Relaxed crystal structures

YMo6S8 (R-3), relaxed in r2SCAN:
{"group": "R-3", "cell": {"a": 9.142, "c": 11.314}, "sites": [["Y", "3a", 0, 0, 0], ["Mo", "18f", 0.0177, 0.1753, 0.4023], ["S", "6c", 0, 0, 0.2382], ["S", "18f", 0.0013, 0.622, 0.7488]]}

NaMo6Se8 (R-3), relaxed in r2SCAN:
{"group": "R-3", "cell": {"a": 9.707, "c": 11.816}, "sites": [["Na", "3a", 0, 0, 0], ["Mo", "18f", 0.0141, 0.1646, 0.4059], ["Se", "6c", 0, 0, 0.2364], ["Se", "18f", -0.0089, 0.6262, 0.7491]]}

NaMo6Se2S6 (R-3), relaxed in r2SCAN:
{"group": "R-3", "cell": {"a": 9.36, "c": 11.539}, "sites": [["Na", "3a", 0, 0, 0], ["Mo", "18f", 0.0115, 0.1702, 0.4032], ["Se", "6c", 0, 0, 0.2314], ["S", "18f", -0.0171, 0.6233, 0.7494]]}

NaMo6Se2S6 (R-3), no spin, relaxed in r2SCAN:
{"group": "R-3", "cell": {"a": 9.331, "c": 11.524}, "sites": [["Na", "3a", 0, 0, 0], ["Mo", "18f", 0.011, 0.1707, 0.4022], ["Se", "6c", 0, 0, 0.2306], ["S", "18f", -0.0168, 0.6242, 0.7502]]}

NaMo6Se6S2 (R-3), relaxed in r2SCAN:
{"group": "R-3", "cell": {"a": 9.693, "c": 11.562}, "sites": [["Na", "3a", 0, 0, 0], ["Mo", "18f", 0.015, 0.1644, 0.4029], ["S", "6c", 0, 0, 0.2418], ["Se", "18f", -0.008, 0.6257, 0.7489]]}

AgMo6Se8 (R-3), relaxed in r2SCAN:
{"group": "R-3", "cell": {"a": 9.806, "c": 11.344}, "sites": [["Ag", "3a", 0, 0, 0], ["Mo", "18f", 0.0151, 0.1645, 0.4016], ["Se", "6c", 0, 0, 0.2244], ["Se", "18f", -0.0118, 0.6215, 0.747]]}

LiMo6Se8 (R-3), relaxed in r2SCAN:
{"group": "R-3", "cell": {"a": 9.774, "c": 11.376}, "sites": [["Li", "3a", 0, 0, 0], ["Mo", "18f", 0.0162, 0.1646, 0.4019], ["Se", "6c", 0, 0, 0.2241], ["Se", "18f", -0.01, 0.6216, 0.7474]]}

InMo6Se8 (R-3), relaxed in r2SCAN:
{"group": "R-3", "cell": {"a": 9.663, "c": 12.084}, "sites": [["In", "3a", 0, 0, 0], ["Mo", "18f", 0.0121, 0.1648, 0.4084], ["Se", "6c", 0, 0, 0.2437], ["Se", "18f", -0.0079, 0.6294, 0.7494]]}

NaMo6S8 (R-3), relaxed in PBEsol:
{"group": "R-3", "cell": {"a": 9.11, "c": 11.195}, "sites": [["Na", "3a", 0, 0, 0], ["Mo", "18f", 0.0148, 0.1777, 0.3952], ["S", "6c", 0, 0, 0.2338], ["S", "18f", -0.0137, 0.6238, 0.7518]]}

NaMo6S8 (P-1), relaxed in r2SCAN:
{"group": "P-1", "cell": {"a": 6.587, "b": 6.633, "c": 6.871, "alpha": 96.65, "beta": 92.72, "gamma": 92.63}, "sites": [["Na", "1d", 0.5, 0, 0], ["Mo", "2i", 0.4103, 0.5498, 0.2291], ["Mo", "2i", 0.55, 0.2487, 0.4065], ["Mo", "2i", 0.2226, 0.4089, 0.5462], ["S", "2i", 0.2161, 0.2304, 0.2183], ["S", "2i", 0.7207, 0.3894, 0.1265], ["S", "2i", 0.3778, 0.1333, 0.6871], ["S", "2i", 0.1311, 0.7079, 0.3873]]}

NaMo6S8 (P-3), relaxed in r2SCAN:
{"group": "P-3", "cell": {"a": 9.458, "c": 3.248}, "sites": [["Na", "1a", 0, 0, 0], ["Mo", "6g", 0.4931, 0.1149, 0.2495], ["S", "2d", "1/3", "2/3", 0.2503], ["S", "6g", 0.3374, 0.2879, 0.2511]]}
